Relaxed structures: Fm-3m CoSi2(110) on R-3c Ba3W2O9(01-12)

4 cells of CoSi2(110) on 1 of Ba3W2O9(01-12), with [1-10] along [01-1-1]; the film is strained by −0.9% and −4.9% in the plane and +2.5% along its normal. The learned potential PET-MAD placed the film on the substrate, for up to three pairs of terminations. DFT then relaxed up to 6 Å on each side of the interface, with the rest of the substrate held and the rest of the film rigid, and the same atoms of each slab alone.

The interface (24 Ba, 28 Co, 72 O, 56 Si and 16 W atoms), relaxed in r2SCAN+rVV10:
196
Lattice="7.4355 0 0 0 10.1004 0 0 0 50.4" pbc="T T F"
O 0.381 1.061 7.691
O 4.097 3.995 7.689
O 5.286 6.638 8.496
O 1.572 8.513 8.495
Ba 5.264 1.65 8.687
Ba 1.543 3.405 8.686
W 0.996 0.012 9.02
W 4.714 5.038 9.021
O 2.638 0.845 9.282
O 6.358 4.207 9.282
O 2.86 5.703 9.477
O 6.577 9.451 9.475
Ba 3.799 8.298 10.25
O 0.157 1.526 10.345
O 3.875 3.525 10.342
Ba 0.081 6.855 10.251
O 4.876 5.76 11.021
O 1.159 9.39 11.021
O 5.101 0.82 11.196
O 1.382 4.233 11.194
W 3.002 5.028 11.45
W 6.721 0.026 11.45
O 2.516 6.691 12.007
O 6.231 8.463 12.003
Ba 2.436 1.629 12.054
Ba 6.155 3.424 12.054
O 7.344 0.786 12.965
O 3.624 4.264 12.964
O 7.287 5.863 13.104
O 3.57 9.287 13.104
O 4.693 1.64 13.992
O 0.975 3.41 13.992
Ba 4.75 6.717 13.952
Ba 1.032 8.433 13.952
W 4.206 0 14.595
W 0.488 5.05 14.595
O 2.079 5.877 14.866
O 5.797 9.274 14.866
O 2.296 0.737 14.952
O 6.014 4.313 14.952
Ba 7.015 1.716 15.744
Ba 3.297 3.334 15.744
O 7.015 6.524 15.744
O 3.297 8.627 15.744
O 4.298 0.737 16.536
O 0.58 4.313 16.536
O 4.515 5.877 16.621
O 0.797 9.274 16.621
W 2.388 0 16.892
W 6.106 5.05 16.892
O 1.901 1.64 17.495
O 5.619 3.41 17.495
Ba 1.844 6.717 17.535
Ba 5.562 8.433 17.535
O 6.742 5.863 18.383
O 3.025 9.287 18.383
O 6.712 0.813 18.531
O 2.994 4.237 18.531
Ba 4.175 1.667 19.379
Ba 0.457 3.383 19.379
O 4.117 6.69 19.419
O 0.4 8.461 19.419
W 7.348 0 20.022
W 3.63 5.05 20.022
O 1.504 0.827 20.293
O 5.222 4.223 20.293
O 1.721 5.787 20.379
O 5.439 9.364 20.379
O 6.439 1.474 21.171
O 2.722 3.576 21.171
Ba 6.439 6.766 21.171
Ba 2.722 8.384 21.171
O 3.94 0.827 22.048
O 0.222 4.223 22.048
O 3.723 5.787 21.962
O 0.005 9.364 21.962
W 5.531 0 22.319
W 1.813 5.05 22.319
O 1.326 6.69 22.922
O 5.044 8.461 22.922
Ba 1.269 1.667 22.962
Ba 4.986 3.383 22.962
O 6.166 0.815 23.805
O 2.448 4.235 23.804
O 6.099 5.852 23.984
O 2.38 9.298 23.984
Ba 3.592 6.689 24.845
Ba 7.31 8.458 24.843
O 3.496 1.637 24.887
O 7.216 3.411 24.882
W 6.783 5.072 25.467
W 3.063 10.074 25.469
O 0.957 5.86 25.673
O 4.674 9.288 25.674
O 1.116 0.72 25.886
O 4.835 4.327 25.882
O 5.892 6.54 26.62
O 2.173 8.606 26.619
Ba 5.912 1.784 26.665
Ba 2.193 3.26 26.672
O 3.168 0.688 27.391
O 6.888 4.356 27.387
O 3.403 5.879 27.598
O 7.12 9.264 27.598
W 1.278 0.038 27.802
W 4.997 5.005 27.798
Ba 0.818 6.618 28.317
Ba 4.536 8.529 28.32
O 0.742 1.626 28.373
O 4.461 3.416 28.365
O 5.598 5.93 29.333
O 1.879 9.207 29.333
Co 0.833 2.49 30.998
Co 4.551 2.542 31
Si 5.767 6.462 30.98
Si 2.049 8.672 30.98
Si 2.653 3.896 31.149
Si 6.371 1.136 31.151
Si 2.73 1.305 31.199
Si 6.447 3.728 31.198
Si 2.473 6.303 31.285
Si 6.191 8.83 31.286
Co 0.379 7.268 31.433
Co 4.096 7.865 31.433
Co 6.402 5.205 32.803
Co 2.684 9.928 32.804
Si 0.859 1.256 32.956
Si 4.539 1.298 32.967
Si 0.821 3.734 32.965
Si 4.577 3.776 32.956
Si 4.455 6.358 33.14
Si 0.738 8.774 33.141
Co 6.419 0.047 33.19
Co 2.701 4.985 33.189
Si 0.883 6.242 33.288
Si 4.601 8.89 33.288
Si 2.686 1.202 34.915
Co 0.823 2.501 34.906
Co 4.54 2.531 34.907
Si 6.404 3.829 34.916
Si 6.399 6.284 34.981
Co 0.85 7.563 35.044
Co 4.568 7.568 35.044
Si 2.682 8.848 34.982
Si 6.393 1.26 35.068
Si 2.675 3.772 35.068
Si 2.716 6.285 35.053
Si 6.434 8.847 35.054
Si 0.828 1.269 36.924
Si 4.546 1.269 36.924
Si 0.83 3.762 36.925
Si 4.547 3.762 36.925
Co 2.688 5.041 36.925
Co 6.405 5.041 36.925
Si 0.828 6.319 36.924
Si 4.546 6.319 36.924
Si 0.83 8.812 36.925
Si 4.547 8.812 36.925
Co 2.688 10.091 36.925
Co 6.405 10.091 36.925
Si 2.688 1.247 38.807
Si 6.406 1.247 38.807
Si 2.688 3.789 38.809
Si 6.405 3.789 38.809
Si 2.688 6.297 38.807
Si 6.406 6.297 38.807
Si 2.688 8.84 38.809
Si 6.405 8.84 38.809
Co 0.828 2.517 38.869
Co 4.545 2.517 38.869
Co 0.828 7.567 38.869
Co 4.545 7.567 38.869
Co 2.686 5.045 40.684
Co 6.404 5.045 40.684
Co 2.686 10.095 40.684
Co 6.404 10.095 40.684
Si 0.828 1.278 40.793
Si 4.546 1.278 40.793
Si 0.828 3.762 40.791
Si 4.546 3.762 40.791
Si 0.828 6.328 40.793
Si 4.546 6.328 40.793
Si 0.828 8.812 40.791
Si 4.546 8.812 40.791
Si 2.682 1.221 42.636
Si 6.4 1.221 42.636
Si 2.683 3.819 42.635
Si 6.401 3.819 42.635
Si 2.682 6.271 42.636
Si 6.4 6.271 42.636
Si 2.683 8.869 42.635
Si 6.401 8.869 42.635
Co 0.822 2.521 42.673
Co 4.54 2.521 42.673
Co 0.822 7.572 42.673
Co 4.54 7.572 42.673

The strained slab of Fm-3m CoSi2(110) alone (28 Co and 56 Si atoms), relaxed in r2SCAN+rVV10:
84
Lattice="7.4355 0 0 0 10.1004 0 0 0 25.6" pbc="T T F"
Co 0.835 2.517 6.981
Co 4.553 2.517 6.981
Co 0.835 7.568 6.981
Co 4.553 7.568 6.981
Si 2.694 1.212 7.077
Si 6.412 1.212 7.077
Si 2.694 3.822 7.077
Si 6.412 3.822 7.077
Si 2.694 6.262 7.077
Si 6.412 6.262 7.077
Si 2.694 8.872 7.077
Si 6.412 8.872 7.077
Si 0.836 1.285 8.913
Si 4.553 1.285 8.913
Si 0.836 3.747 8.915
Si 4.553 3.747 8.915
Si 0.836 6.335 8.913
Si 4.553 6.335 8.913
Si 0.836 8.797 8.915
Si 4.553 8.797 8.915
Co 2.695 5.042 8.998
Co 6.412 5.042 8.998
Co 2.695 10.092 8.998
Co 6.412 10.092 8.998
Si 2.695 1.238 10.891
Si 6.413 1.238 10.891
Co 0.836 2.514 10.857
Co 4.554 2.514 10.857
Si 2.695 3.792 10.889
Si 6.413 3.792 10.889
Si 2.695 6.288 10.891
Si 6.413 6.288 10.891
Co 0.836 7.565 10.857
Co 4.554 7.565 10.857
Si 2.695 8.842 10.889
Si 6.413 8.842 10.889
Si 0.836 1.267 12.799
Si 4.553 1.267 12.799
Si 0.837 3.76 12.799
Si 4.555 3.76 12.799
Co 2.695 5.039 12.799
Co 6.413 5.039 12.799
Si 0.836 6.317 12.799
Si 4.553 6.317 12.799
Si 0.837 8.81 12.799
Si 4.555 8.81 12.799
Co 2.695 10.089 12.799
Co 6.413 10.089 12.799
Si 2.695 1.245 14.681
Si 6.413 1.245 14.681
Co 0.835 2.515 14.743
Co 4.553 2.515 14.743
Si 2.695 3.788 14.684
Si 6.413 3.788 14.684
Si 2.695 6.295 14.681
Si 6.413 6.295 14.681
Co 0.835 7.565 14.743
Co 4.553 7.565 14.743
Si 2.695 8.838 14.684
Si 6.413 8.838 14.684
Co 2.693 5.043 16.559
Co 6.411 5.043 16.559
Co 2.693 10.093 16.559
Co 6.411 10.093 16.559
Si 0.835 1.276 16.668
Si 4.553 1.276 16.668
Si 0.835 3.76 16.666
Si 4.553 3.76 16.666
Si 0.835 6.327 16.668
Si 4.553 6.327 16.668
Si 0.835 8.81 16.666
Si 4.553 8.81 16.666
Si 2.69 1.219 18.51
Si 6.407 1.219 18.51
Co 0.83 2.519 18.547
Co 4.547 2.519 18.547
Si 2.69 3.817 18.509
Si 6.408 3.817 18.509
Si 2.69 6.269 18.51
Si 6.407 6.269 18.51
Co 0.83 7.57 18.547
Co 4.547 7.57 18.547
Si 2.69 8.867 18.509
Si 6.408 8.867 18.509
